Relaxed point defects in Ir2Si3S3 (R-3)

Each is one defect in a periodic cell, named by the atoms that it adds and removes. Nearby atoms may have rearranged, and its site needn't be the most stable one. Unless it was free, the lattice is the bulk crystal's, which may come from another functional.

Ir in place of one S atom (Ir17S23Si24, charge -4, atomic moments summing to 0.6 μB), loosely relaxed in r2SCAN+rVV10:
64
Lattice="-5.7385 -9.9394 0 -11.4771 0 0 0 -6.6263 -9.4907" pbc="T T T"
S -6.472 -8.018 -9.46
S -6.986 -11.552 -9.434
Ir -7.831 -14.335 -8.394
S -12.248 -9.458 -8.441
S -8.611 -5.889 -8.431
Ir -5.511 -13.169 -8.313
Ir -8.622 -8.35 -8.278
Ir -2.904 -8.231 -8.256
Ir -11.487 -13.256 -8.225
Si -3.655 -11.939 -8.064
Si -8.512 -10.654 -8.037
Si -4.928 -7.158 -8.026
Si -16.058 -14.923 -7.228
Si -10.659 -8.437 -7.216
Si -1.998 -6.301 -7.244
Si -9.472 -13.52 -7.012
Si -12.294 -11.44 -7.023
Si -6.895 -4.924 -7.01
Si -6.876 -13.07 -6.471
Si -2.954 -9.224 -6.173
Si -7.739 -7.9 -6.171
Ir -11.462 -6.636 -6.007
Ir -8.634 -11.641 -5.938
Ir -14.298 -11.517 -5.929
Ir -5.822 -6.642 -5.93
S -10.71 -10.392 -5.802
S -8.571 -4.041 -5.777
S -3.756 -5.4 -5.694
S -7.75 -9.639 -4.781
S -9.427 -6.929 -4.78
S -5.008 -11.876 -4.741
S -4.457 -8.33 -4.723
S -12.755 -8.227 -4.735
S -12.226 -4.739 -4.749
S -8.63 -12.513 -3.694
S -13.549 -11.177 -3.661
S -6.526 -6.148 -3.665
Ir -11.429 -9.943 -3.561
Ir -5.728 -9.935 -3.468
Ir -2.899 -5.037 -3.516
Ir -8.638 -4.915 -3.519
Si -9.491 -8.69 -3.381
Si -10.685 -3.791 -3.367
Si -14.251 -7.331 -3.305
Si -10.308 -11.634 -2.453
Si -4.92 -5.146 -2.442
Si -7.721 -3.125 -2.429
Si -15.22 -10.152 -2.28
Si -1.166 -1.611 -2.279
Si -6.584 -8.153 -2.217
Si -12.226 -9.386 -1.423
Si -8.727 -5.98 -1.429
Si -13.447 -4.575 -1.445
Ir -8.671 -8.246 -1.307
Ir -14.283 -8.343 -1.213
Ir -11.531 -3.316 -1.22
Ir -5.733 -3.317 -1.237
S -8.59 -10.66 -1.057
S -4.935 -7.09 -1.079
S -9.402 -2.101 -1.041
S -10.67 -8.547 -0.003
S -13.468 -6.301 -0.047
S -10.191 -5.02 -0.001
S -3.636 -3.588 -0.032

Si in place of one Ir atom (Ir15S24Si25, charge -1), loosely relaxed in r2SCAN+rVV10:
64
Lattice="-5.7385 -9.9394 0 -11.4771 0 0 0 -6.6263 -9.4907" pbc="T T T"
S -6.482 -8.009 -9.477
S -3.733 -10.226 -9.438
S -7.782 -14.461 -8.454
S -14.362 -15.822 -8.432
S -12.253 -9.467 -8.449
Ir -5.667 -13.22 -8.293
Ir -8.622 -8.335 -8.288
Ir -2.894 -8.245 -8.283
Ir -11.471 -13.252 -8.235
Si -3.737 -11.986 -8.053
Si -8.519 -10.638 -8.063
Si -4.927 -7.165 -8.052
Si -16.057 -14.929 -7.207
Si -10.656 -8.437 -7.217
Si -1.978 -6.415 -7.249
Si -9.469 -13.462 -7.038
Si -12.287 -11.437 -7.027
Si -6.904 -4.927 -7.025
Si -6.493 -12.678 -6.197
Si -2.953 -9.257 -6.201
Si -7.742 -7.864 -6.177
Ir -8.554 -11.636 -5.964
Ir -14.311 -11.544 -5.95
Ir -11.476 -6.621 -6.015
Ir -5.797 -6.636 -5.96
S -3.64 -5.473 -5.938
S -10.691 -10.407 -5.805
S -8.588 -4.053 -5.8
S -12.166 -4.625 -4.861
S -7.768 -9.615 -4.764
S -4.459 -8.352 -4.774
S -4.981 -11.837 -4.748
S -12.765 -8.252 -4.747
S -9.447 -6.927 -4.742
S -13.529 -11.163 -3.692
S -6.525 -6.152 -3.673
S -8.565 -12.384 -3.648
Ir -11.404 -9.929 -3.53
Ir -5.729 -9.933 -3.51
Si -2.955 -5.124 -3.475
Ir -8.654 -4.918 -3.536
Si -9.471 -8.682 -3.315
Si -14.295 -7.446 -3.348
Si -10.714 -3.854 -3.347
Si -10.273 -11.622 -2.455
Si -4.971 -5.121 -2.458
Si -7.717 -3.109 -2.465
Si -6.921 -11.532 -2.295
Si -15.237 -10.151 -2.282
Si -6.554 -8.151 -2.255
Si -12.252 -9.39 -1.428
Si -8.705 -5.922 -1.44
Si -13.52 -4.545 -1.386
Ir -14.304 -8.348 -1.211
Ir -8.597 -8.219 -1.21
Ir -11.558 -3.322 -1.231
Ir -5.742 -3.295 -1.241
S -9.422 -2.097 -1.053
S -4.979 -7.175 -1.032
S -2.836 -0.732 -1.029
S -10.719 -8.535 -0.008
S -13.502 -6.324 0.001
S -10.198 -5.013 -0.006
S -7.019 -4.917 -0.01

Si in place of one S atom (Ir16S23Si25, charge +2), loosely relaxed in r2SCAN+rVV10:
64
Lattice="-5.7385 -9.9394 0 -11.4771 0 0 0 -6.6263 -9.4907" pbc="T T T"
S -10.686 -15.151 -9.47
S -7.03 -11.577 -9.466
S -6.496 -8.021 -9.483
S -3.718 -10.252 -9.447
Si -6.436 -15.512 -9.14
S -14.363 -15.827 -8.443
S -12.251 -9.46 -8.442
Ir -5.715 -13.28 -8.307
Ir -8.622 -8.336 -8.294
Ir -2.903 -8.214 -8.309
Ir -11.501 -13.239 -8.226
Si -3.721 -12.025 -8.085
Si -8.54 -10.638 -8.058
Si -4.958 -7.176 -8.07
Si -16.006 -14.939 -7.175
Si -10.652 -8.433 -7.226
Si -2.012 -6.416 -7.166
Si -12.327 -11.392 -7.034
Si -6.93 -4.949 -7.039
Si -9.761 -13.342 -6.806
Si -6.58 -12.762 -6.18
Si -2.961 -9.236 -6.184
Si -7.725 -7.887 -6.201
Ir -14.359 -11.545 -5.962
Ir -11.467 -6.623 -5.988
Ir -5.795 -6.635 -5.967
Ir -8.605 -11.635 -5.938
S -10.716 -10.388 -5.791
S -3.684 -5.364 -5.813
S -8.583 -4.05 -5.779
S -5.007 -11.882 -4.775
S -7.76 -9.634 -4.763
S -4.451 -8.32 -4.764
S -12.754 -8.243 -4.745
S -9.43 -6.935 -4.737
S -12.235 -4.719 -4.734
S -8.63 -12.51 -3.684
S -13.534 -11.162 -3.713
S -6.518 -6.152 -3.701
Ir -11.401 -9.914 -3.519
Ir -5.732 -9.947 -3.544
Ir -2.891 -5.017 -3.549
Ir -8.643 -4.944 -3.521
Si -9.44 -8.713 -3.323
Si -14.254 -7.322 -3.32
Si -10.687 -3.874 -3.312
Si -10.324 -11.651 -2.461
Si -4.93 -5.089 -2.496
Si -7.733 -3.115 -2.456
Si -15.239 -10.139 -2.296
Si -6.533 -8.138 -2.326
Si -1.135 -1.615 -2.29
Si -12.25 -9.381 -1.42
Si -8.679 -5.94 -1.404
Si -13.473 -4.566 -1.445
Ir -14.301 -8.323 -1.215
Ir -8.568 -8.263 -1.176
Ir -11.533 -3.331 -1.213
Ir -5.748 -3.315 -1.231
S -4.93 -7.106 -1.097
S -9.417 -2.085 -1.059
S -2.865 -0.787 -1.075
S -13.522 -6.323 -0.012
S -10.204 -5.016 -0.002

Si in place of one S atom (Ir16S23Si25, charge -2), loosely relaxed in r2SCAN+rVV10:
64
Lattice="-5.7385 -9.9394 0 -11.4771 0 0 0 -6.6263 -9.4907" pbc="T T T"
S -10.197 -11.641 -9.488
S -7.004 -11.547 -9.467
S -6.485 -8.022 -9.47
Si -7.751 -14.43 -8.516
S -14.38 -15.825 -8.438
S -12.258 -9.471 -8.432
Ir -5.665 -13.219 -8.29
Ir -8.629 -8.34 -8.28
Ir -2.915 -8.274 -8.261
Ir -11.497 -13.243 -8.244
Si -3.716 -11.974 -8.06
Si -8.518 -10.641 -8.043
Si -4.936 -7.178 -8.043
Si -16.112 -14.962 -7.236
Si -10.659 -8.448 -7.2
Si -1.968 -6.411 -7.245
Si -9.424 -13.468 -7.11
Si -12.297 -11.452 -7.021
Si -6.898 -4.913 -7.015
Si -6.568 -12.722 -6.23
Si -2.953 -9.242 -6.171
Si -7.74 -7.877 -6.172
Ir -11.474 -6.654 -5.974
Ir -5.803 -6.633 -5.951
Ir -8.586 -11.626 -5.943
Ir -14.314 -11.536 -5.942
S -10.704 -10.418 -5.794
S -3.691 -5.39 -5.782
S -8.589 -4.054 -5.788
S -5 -11.871 -4.764
S -7.771 -9.626 -4.762
S -4.461 -8.329 -4.741
S -12.757 -8.245 -4.73
S -9.431 -6.93 -4.744
S -12.232 -4.726 -4.744
S -8.631 -12.517 -3.697
S -13.553 -11.176 -3.676
S -6.515 -6.15 -3.682
Ir -11.423 -9.937 -3.539
Ir -5.744 -9.943 -3.492
Ir -2.888 -5.032 -3.541
Ir -8.643 -4.922 -3.518
Si -9.486 -8.68 -3.33
Si -14.264 -7.326 -3.315
Si -10.695 -3.863 -3.322
Si -10.308 -11.634 -2.457
Si -4.913 -5.132 -2.457
Si -7.72 -3.117 -2.443
Si -15.237 -10.146 -2.283
Si -6.569 -8.138 -2.254
Si -1.176 -1.617 -2.281
Si -12.253 -9.385 -1.426
Si -8.691 -5.95 -1.408
Si -13.471 -4.573 -1.444
Ir -14.309 -8.332 -1.215
Ir -8.602 -8.231 -1.219
Ir -11.54 -3.322 -1.213
Ir -5.733 -3.313 -1.241
S -4.959 -7.086 -1.051
S -9.415 -2.09 -1.041
S -2.852 -0.728 -1.044
S -10.697 -8.539 -0.011
S -13.497 -6.316 -0.04
S -3.675 -3.619 -0.027

Si in place of one S atom (Ir16S23Si25, charge -1, atomic moments summing to 0.7 μB), loosely relaxed in r2SCAN+rVV10:
64
Lattice="-5.7385 -9.9394 0 -11.4771 0 0 0 -6.6263 -9.4907" pbc="T T T"
S -10.2 -11.641 -9.486
S -7.016 -11.554 -9.473
S -6.489 -8.023 -9.471
Si -7.808 -14.429 -8.496
S -14.373 -15.83 -8.44
S -12.256 -9.472 -8.429
Ir -5.665 -13.232 -8.315
Ir -8.629 -8.341 -8.282
Ir -2.908 -8.267 -8.27
Ir -11.503 -13.243 -8.244
Si -3.699 -11.986 -8.067
Si -8.524 -10.64 -8.042
Si -4.936 -7.178 -8.046
Si -16.089 -14.962 -7.229
Si -10.658 -8.449 -7.199
Si -1.97 -6.407 -7.219
Si -9.447 -13.457 -7.087
Si -12.299 -11.45 -7.017
Si -6.901 -4.918 -7.017
Si -6.561 -12.721 -6.221
Si -2.95 -9.24 -6.169
Si -7.739 -7.879 -6.176
Ir -11.467 -6.649 -5.972
Ir -5.802 -6.635 -5.953
Ir -8.578 -11.623 -5.939
Ir -14.328 -11.543 -5.942
S -10.702 -10.421 -5.794
S -3.694 -5.39 -5.776
S -8.595 -4.06 -5.788
S -5.003 -11.867 -4.761
S -7.771 -9.625 -4.757
S -4.457 -8.325 -4.744
S -12.754 -8.246 -4.735
S -9.429 -6.934 -4.741
S -12.23 -4.722 -4.744
S -8.629 -12.512 -3.694
S -13.552 -11.174 -3.686
S -6.513 -6.148 -3.688
Ir -11.424 -9.939 -3.541
Ir -5.74 -9.941 -3.496
Ir -2.886 -5.024 -3.542
Ir -8.643 -4.927 -3.519
Si -9.483 -8.693 -3.338
Si -14.257 -7.322 -3.318
Si -10.694 -3.866 -3.318
Si -10.311 -11.636 -2.455
Si -4.912 -5.122 -2.466
Si -7.723 -3.118 -2.446
Si -15.232 -10.144 -2.286
Si -6.56 -8.123 -2.27
Si -1.172 -1.62 -2.284
Si -12.252 -9.391 -1.428
Si -8.689 -5.942 -1.406
Si -13.473 -4.571 -1.443
Ir -14.305 -8.328 -1.213
Ir -8.59 -8.229 -1.224
Ir -11.538 -3.325 -1.209
Ir -5.736 -3.312 -1.237
S -4.941 -7.081 -1.071
S -2.858 -0.736 -1.052
S -9.414 -2.09 -1.046
S -10.695 -8.539 -0.007
S -13.509 -6.319 -0.027
S -3.685 -3.621 -0.001

S in place of one Ir atom (Ir15S25Si24, charge +1), loosely relaxed in r2SCAN+rVV10:
64
Lattice="-5.7385 -9.9394 0 -11.4771 0 0 0 -6.6263 -9.4907" pbc="T T T"
S -13.512 -12.975 -9.47
S -7.769 -14.445 -8.48
S -12.233 -9.453 -8.459
S -14.352 -15.826 -8.437
Ir -11.463 -13.231 -8.252
Ir -5.67 -13.208 -8.295
Ir -8.617 -8.331 -8.303
Ir -2.873 -8.234 -8.311
Si -8.525 -10.624 -8.062
Si -4.908 -7.148 -8.076
Si -3.744 -11.989 -8.026
Si -1.972 -6.393 -7.251
Si -16.045 -14.919 -7.22
Si -10.643 -8.418 -7.221
Si -9.465 -13.448 -7.05
Si -12.272 -11.421 -7.022
Si -6.884 -4.913 -7.038
Si -6.51 -12.682 -6.186
Si -2.926 -9.226 -6.214
Si -7.724 -7.86 -6.195
Ir -8.559 -11.617 -5.974
Ir -11.457 -6.595 -6.024
Ir -5.777 -6.627 -5.986
S -3.636 -5.448 -5.993
Ir -14.311 -11.512 -5.947
S -14.312 -13.972 -5.816
S -10.691 -10.384 -5.801
S -4.97 -11.811 -4.767
S -7.762 -9.6 -4.777
S -4.438 -8.305 -4.752
S -9.429 -6.906 -4.754
S -12.162 -4.62 -4.847
S -12.745 -8.182 -4.733
S -8.571 -12.367 -3.668
S -13.528 -11.144 -3.691
S -6.502 -6.146 -3.71
Ir -8.626 -4.904 -3.554
Ir -11.411 -9.902 -3.531
Ir -5.723 -9.914 -3.515
Si -10.694 -3.85 -3.39
Si -9.472 -8.658 -3.33
Si -14.293 -7.557 -3.322
S -3.057 -5.305 -3.122
Si -10.262 -11.6 -2.486
Si -7.711 -3.096 -2.477
Si -6.925 -11.536 -2.333
Si -15.248 -10.173 -2.276
Si -6.581 -8.148 -2.293
Si -5.1 -5.233 -2.315
Si -8.71 -5.911 -1.455
Si -12.241 -9.399 -1.418
Ir -11.542 -3.329 -1.264
Ir -5.718 -3.297 -1.259
Ir -14.31 -8.36 -1.196
Ir -8.589 -8.21 -1.22
Si -13.477 -4.54 -1.248
S -9.432 -2.11 -1.055
S -8.564 -10.655 -1.043
S -4.983 -7.141 -1.034
S -10.712 -8.522 -0.01
S -10.194 -5.003 -0.022
S -7.024 -4.905 -0.002
S -3.698 -3.62 -0.001
S -6.471 -1.393 -0.01

S in place of one Ir atom (Ir15S25Si24, charge +3), loosely relaxed in r2SCAN+rVV10:
64
Lattice="-5.7385 -9.9394 0 -11.4771 0 0 0 -6.6263 -9.4907" pbc="T T T"
S -10.722 -15.18 -9.474
S -13.528 -12.941 -9.474
S -10.187 -11.633 -9.469
S -7.002 -11.556 -9.462
S -3.706 -10.226 -9.454
S -6.501 -8.035 -9.457
S -7.815 -14.433 -8.427
S -12.28 -9.492 -8.431
S -8.596 -5.9 -8.427
Ir -8.605 -8.347 -8.258
Ir -2.908 -8.251 -8.253
Ir -11.483 -13.251 -8.232
Ir -5.687 -13.225 -8.249
Si -3.744 -11.963 -8.031
Si -8.491 -10.655 -8.033
Si -4.976 -7.203 -8.035
Si -15.909 -14.825 -7.281
Si -10.615 -8.631 -7.288
Si -2.159 -6.367 -7.273
Si -9.513 -13.425 -7.006
Si -12.32 -11.461 -7.007
Si -6.874 -4.938 -7.01
S -11.471 -6.635 -6.622
Si -6.531 -12.702 -6.106
Si -2.953 -9.241 -6.112
Si -7.735 -7.879 -6.115
Ir -14.341 -11.554 -5.918
Ir -8.582 -11.626 -5.917
Ir -5.778 -6.641 -5.922
S -10.713 -10.381 -5.773
S -3.64 -5.404 -5.769
S -8.61 -4.077 -5.776
S -4.964 -11.828 -4.731
S -7.77 -9.662 -4.731
S -12.846 -8.307 -4.678
S -4.485 -8.316 -4.725
S -9.324 -6.954 -4.67
S -12.248 -4.598 -4.666
S -13.534 -11.168 -3.662
S -6.508 -6.144 -3.658
S -2.908 -2.572 -3.658
Ir -11.433 -9.905 -3.523
Ir -5.74 -9.937 -3.487
Ir -2.871 -5.025 -3.523
Ir -8.648 -4.941 -3.527
Si -9.438 -8.691 -3.309
Si -14.278 -7.353 -3.301
Si -10.705 -3.824 -3.311
Si -10.323 -11.628 -2.441
Si -4.911 -5.131 -2.433
Si -7.713 -3.118 -2.432
Si -15.231 -10.139 -2.263
Si -6.562 -8.126 -2.257
Si -1.166 -1.621 -2.262
Si -12.269 -9.381 -1.405
Si -8.692 -5.928 -1.4
Si -13.471 -4.567 -1.408
Ir -14.319 -8.316 -1.172
Ir -8.599 -8.241 -1.17
Ir -11.524 -3.329 -1.179
Ir -5.731 -3.312 -1.211
S -4.965 -7.095 -1.032
S -9.401 -2.096 -1.034
S -2.86 -0.745 -1.039

S in place of one Ir atom (Ir15S25Si24, charge -1, atomic moments summing to 1.1 μB), loosely relaxed in r2SCAN+rVV10:
64
Lattice="-5.7385 -9.9394 0 -11.4771 0 0 0 -6.6263 -9.4907" pbc="T T T"
S -10.731 -15.173 -9.48
S -13.515 -12.943 -9.481
S -10.192 -11.647 -9.473
S -7.022 -11.554 -9.47
S -3.698 -10.252 -9.464
S -6.497 -8.024 -9.458
S -7.864 -14.432 -8.383
S -12.262 -9.544 -8.387
S -8.565 -5.853 -8.384
Ir -11.483 -13.253 -8.229
Ir -5.678 -13.188 -8.234
Ir -8.589 -8.369 -8.241
Ir -2.957 -8.261 -8.238
Si -3.738 -11.976 -8.018
Si -8.503 -10.655 -8.021
Si -4.977 -7.192 -8.022
S -11.483 -6.632 -7.85
Si -15.967 -14.865 -7.173
Si -10.634 -8.562 -7.192
Si -2.099 -6.399 -7.18
Si -9.527 -13.44 -6.99
Si -12.302 -11.465 -6.993
Si -6.878 -4.918 -6.988
Si -6.528 -12.721 -6.116
Si -2.946 -9.231 -6.117
Si -7.761 -7.871 -6.118
Ir -8.576 -11.646 -5.918
Ir -14.326 -11.54 -5.914
Ir -5.804 -6.643 -5.921
S -10.717 -10.499 -5.728
S -3.751 -5.342 -5.722
S -8.484 -4.013 -5.718
S -12.783 -8.21 -4.817
S -9.454 -6.95 -4.8
S -12.201 -4.718 -4.804
S -4.98 -11.852 -4.727
S -7.775 -9.643 -4.724
S -4.472 -8.326 -4.719
S -13.547 -11.151 -3.657
S -6.522 -6.16 -3.652
S -2.884 -2.578 -3.656
Ir -11.415 -9.926 -3.513
Ir -5.744 -9.941 -3.463
Ir -2.886 -5.029 -3.519
Ir -8.647 -4.924 -3.509
Si -9.477 -8.648 -3.324
Si -14.228 -7.347 -3.329
Si -10.725 -3.889 -3.329
Si -10.312 -11.626 -2.437
Si -4.91 -5.137 -2.435
Si -7.728 -3.113 -2.43
Si -15.234 -10.14 -2.255
Si -1.166 -1.626 -2.251
Si -6.563 -8.125 -2.249
Si -12.258 -9.371 -1.422
Si -8.712 -5.932 -1.421
Si -13.465 -4.588 -1.426
Ir -14.3 -8.322 -1.197
Ir -8.601 -8.225 -1.185
Ir -11.538 -3.344 -1.195
Ir -5.734 -3.313 -1.22
S -4.962 -7.098 -1.025
S -9.414 -2.093 -1.021
S -2.853 -0.743 -1.023

S in place of one Ir atom (Ir15S25Si24, charge -3), loosely relaxed in r2SCAN+rVV10:
64
Lattice="-5.7385 -9.9394 0 -11.4771 0 0 0 -6.6263 -9.4907" pbc="T T T"
S -10.725 -15.167 -9.469
S -13.51 -12.947 -9.469
S -10.193 -11.644 -9.458
S -7.037 -11.548 -9.456
S -3.693 -10.273 -9.447
S -6.487 -8.012 -9.441
S -14.309 -15.77 -8.364
S -7.872 -14.447 -8.363
S -12.241 -9.544 -8.367
Ir -11.479 -13.25 -8.229
Ir -5.679 -13.199 -8.22
Ir -8.595 -8.364 -8.232
Ir -2.952 -8.256 -8.229
Si -3.736 -12.003 -7.994
Si -8.519 -10.643 -8.003
Si -4.958 -7.177 -7.999
S -11.487 -6.636 -8.009
Si -10.649 -8.485 -7.122
Si -2.023 -6.426 -7.101
Si -10.291 -4.982 -7.083
Si -9.536 -13.451 -6.967
Si -12.282 -11.458 -6.98
Si -6.887 -4.9 -6.969
Si -6.521 -12.726 -6.116
Si -2.944 -9.226 -6.124
Si -7.771 -7.867 -6.121
Ir -8.569 -11.653 -5.907
Ir -14.309 -11.531 -5.904
Ir -5.818 -6.64 -5.91
S -10.726 -10.576 -5.681
S -3.835 -5.269 -5.657
S -8.36 -3.969 -5.644
S -12.771 -8.194 -4.837
S -9.47 -6.941 -4.822
S -12.201 -4.733 -4.81
S -4.974 -11.859 -4.722
S -7.78 -9.636 -4.715
S -4.465 -8.319 -4.717
S -13.553 -11.132 -3.635
S -6.529 -6.174 -3.627
S -2.867 -2.576 -3.636
Ir -11.408 -9.938 -3.489
Ir -2.891 -5.027 -3.49
Ir -8.643 -4.916 -3.48
Ir -5.74 -9.938 -3.449
Si -9.482 -8.636 -3.32
Si -14.209 -7.343 -3.329
Si -10.734 -3.901 -3.326
Si -4.91 -5.142 -2.408
Si -7.732 -3.107 -2.401
Si -4.563 -1.686 -2.412
Si -15.226 -10.135 -2.245
Si -6.563 -8.122 -2.234
Si -1.163 -1.629 -2.239
Si -12.248 -9.375 -1.402
Si -8.714 -5.923 -1.401
Si -13.47 -4.591 -1.403
Ir -14.285 -8.319 -1.193
Ir -8.603 -8.216 -1.176
Ir -11.539 -3.351 -1.186
Ir -5.732 -3.311 -1.208
S -4.959 -7.105 -1.005
S -9.419 -2.087 -1.006
S -2.84 -0.741 -1.004

S in place of one Ir atom (Ir15S25Si24, charge -5), loosely relaxed in r2SCAN+rVV10:
64
Lattice="-5.7385 -9.9394 0 -11.4771 0 0 0 -6.6263 -9.4907" pbc="T T T"
S -10.726 -15.166 -9.446
S -13.514 -12.952 -9.443
S -10.202 -11.646 -9.438
S -7.068 -11.508 -9.439
S -3.718 -10.303 -9.419
S -6.439 -8.01 -9.417
S -11.474 -6.622 -9.176
S -14.267 -15.774 -8.387
S -7.903 -14.406 -8.392
S -12.261 -9.578 -8.402
Ir -11.482 -13.253 -8.196
Ir -5.732 -13.219 -8.23
Ir -8.602 -8.31 -8.243
Ir -2.889 -8.287 -8.235
Si -3.76 -12.063 -7.962
Si -8.574 -10.595 -7.968
Si -4.884 -7.162 -7.967
Si -10.795 -8.007 -7.408
Si -1.477 -6.568 -7.389
Si -10.665 -5.327 -7.357
Si -6.925 -4.906 -6.952
Si -9.517 -13.488 -6.945
Si -12.263 -11.441 -6.943
Si -6.534 -12.76 -6.103
Si -2.903 -9.212 -6.104
Si -7.793 -7.849 -6.11
Ir -8.57 -11.66 -5.897
Ir -14.316 -11.525 -5.897
Ir -5.821 -6.639 -5.902
S -10.728 -10.537 -5.683
S -3.805 -5.293 -5.654
S -8.429 -3.999 -5.663
S -4.976 -11.86 -4.724
S -7.784 -9.642 -4.718
S -4.468 -8.315 -4.718
S -12.788 -8.235 -4.698
S -9.437 -6.942 -4.699
S -12.212 -4.709 -4.706
S -13.551 -11.151 -3.625
S -6.522 -6.167 -3.62
S -2.883 -2.578 -3.628
Ir -11.411 -9.932 -3.458
Ir -5.741 -9.94 -3.464
Ir -2.893 -5.035 -3.459
Ir -8.65 -4.92 -3.459
Si -9.471 -8.651 -3.299
Si -14.237 -7.355 -3.301
Si -10.731 -3.883 -3.308
Si -4.919 -5.146 -2.397
Si -7.734 -3.104 -2.397
Si -4.56 -1.692 -2.405
Si -15.245 -10.134 -2.219
Si -6.56 -8.139 -2.21
Si -1.152 -1.616 -2.216
Si -12.247 -9.391 -1.368
Si -8.706 -5.911 -1.371
Si -13.488 -4.592 -1.372
Ir -14.278 -8.322 -1.176
Ir -8.615 -8.205 -1.174
Ir -11.549 -3.366 -1.183
Ir -5.737 -3.312 -1.203
S -4.975 -7.074 -1.002
S -9.391 -2.097 -1.006
S -2.864 -0.766 -1.005

S in place of one Ir atom (Ir15S25Si24, charge +2, atomic moments summing to 0.8 μB), loosely relaxed in r2SCAN+rVV10:
64
Lattice="-5.7385 -9.9394 0 -11.4771 0 0 0 -6.6263 -9.4907" pbc="T T T"
S -10.727 -15.175 -9.471
S -13.518 -12.938 -9.47
S -10.188 -11.64 -9.465
S -7.003 -11.554 -9.462
S -3.708 -10.23 -9.455
S -6.501 -8.034 -9.454
S -7.821 -14.432 -8.423
S -12.285 -9.492 -8.425
S -8.588 -5.895 -8.426
Ir -11.48 -13.252 -8.21
Ir -5.69 -13.224 -8.248
Ir -8.604 -8.344 -8.248
Ir -2.921 -8.256 -8.245
Si -3.751 -11.96 -8.028
Si -8.486 -10.652 -8.031
Si -4.983 -7.205 -8.027
Si -15.899 -14.814 -7.292
Si -10.614 -8.637 -7.295
Si -2.171 -6.367 -7.283
Si -9.509 -13.419 -6.994
Si -12.324 -11.461 -6.997
Si -6.868 -4.939 -6.998
S -11.472 -6.626 -6.794
Si -6.53 -12.714 -6.098
Si -2.947 -9.241 -6.097
Si -7.742 -7.871 -6.1
Ir -14.345 -11.556 -5.919
Ir -8.573 -11.62 -5.919
Ir -5.778 -6.642 -5.915
S -10.716 -10.37 -5.776
S -3.629 -5.404 -5.768
S -8.613 -4.089 -5.771
S -4.968 -11.833 -4.728
S -7.765 -9.657 -4.726
S -12.844 -8.291 -4.69
S -4.487 -8.322 -4.722
S -9.346 -6.966 -4.678
S -12.233 -4.618 -4.681
S -13.539 -11.175 -3.662
S -6.508 -6.143 -3.654
S -2.906 -2.567 -3.66
Ir -11.431 -9.914 -3.516
Ir -5.737 -9.94 -3.472
Ir -2.871 -5.021 -3.512
Ir -8.653 -4.942 -3.51
Si -9.453 -8.687 -3.302
Si -14.269 -7.344 -3.301
Si -10.706 -3.842 -3.301
Si -10.32 -11.627 -2.44
Si -4.909 -5.127 -2.436
Si -7.718 -3.121 -2.435
Si -15.231 -10.135 -2.256
Si -6.562 -8.127 -2.253
Si -1.163 -1.621 -2.256
Si -12.267 -9.372 -1.414
Si -8.699 -5.939 -1.405
Si -13.459 -4.569 -1.412
Ir -14.312 -8.313 -1.179
Ir -8.596 -8.244 -1.177
Ir -11.521 -3.323 -1.177
Ir -5.735 -3.31 -1.214
S -4.962 -7.094 -1.032
S -9.399 -2.091 -1.028
S -2.858 -0.749 -1.03

S in place of one Ir atom (Ir15S25Si24, charge -2, atomic moments summing to 0.5 μB), loosely relaxed in r2SCAN+rVV10:
64
Lattice="-5.7385 -9.9394 0 -11.4771 0 0 0 -6.6263 -9.4907" pbc="T T T"
S -10.728 -15.174 -9.48
S -13.515 -12.943 -9.487
S -10.192 -11.646 -9.473
S -7.033 -11.554 -9.468
S -3.697 -10.258 -9.469
S -6.496 -8.02 -9.45
S -14.303 -15.787 -8.385
S -7.871 -14.453 -8.363
S -12.261 -9.555 -8.395
Ir -11.485 -13.251 -8.243
Ir -5.679 -13.195 -8.241
Ir -8.596 -8.368 -8.237
Ir -2.95 -8.257 -8.238
Si -3.743 -11.979 -8.02
Si -8.511 -10.65 -8.016
Si -4.961 -7.182 -8.012
S -11.489 -6.637 -7.955
Si -15.99 -14.884 -7.175
Si -10.661 -8.528 -7.191
Si -2.049 -6.43 -7.084
Si -9.537 -13.448 -6.982
Si -12.294 -11.469 -6.989
Si -6.883 -4.91 -6.991
Si -6.528 -12.727 -6.126
Si -2.941 -9.229 -6.132
Si -7.763 -7.875 -6.118
Ir -8.573 -11.649 -5.92
Ir -14.323 -11.537 -5.923
Ir -5.817 -6.637 -5.92
S -10.723 -10.53 -5.71
S -3.834 -5.273 -5.676
S -8.466 -4.005 -5.714
S -12.759 -8.186 -4.865
S -9.445 -6.955 -4.782
S -12.198 -4.725 -4.822
S -4.98 -11.852 -4.736
S -7.775 -9.646 -4.722
S -4.463 -8.32 -4.725
S -13.548 -11.14 -3.661
S -2.873 -2.575 -3.653
S -6.525 -6.166 -3.643
Ir -11.411 -9.937 -3.506
Ir -5.739 -9.939 -3.462
Ir -2.888 -5.027 -3.509
Ir -8.651 -4.926 -3.506
Si -9.476 -8.655 -3.316
Si -14.211 -7.34 -3.343
Si -10.733 -3.89 -3.34
Si -10.309 -11.63 -2.432
Si -4.909 -5.139 -2.428
Si -7.732 -3.111 -2.431
Si -15.226 -10.14 -2.261
Si -1.165 -1.627 -2.253
Si -6.566 -8.125 -2.246
Si -12.253 -9.375 -1.42
Si -8.709 -5.934 -1.414
Si -13.466 -4.589 -1.424
Ir -14.293 -8.32 -1.206
Ir -8.599 -8.227 -1.178
Ir -11.535 -3.347 -1.201
Ir -5.737 -3.315 -1.22
S -4.962 -7.099 -1.027
S -9.413 -2.092 -1.022
S -2.846 -0.745 -1.017
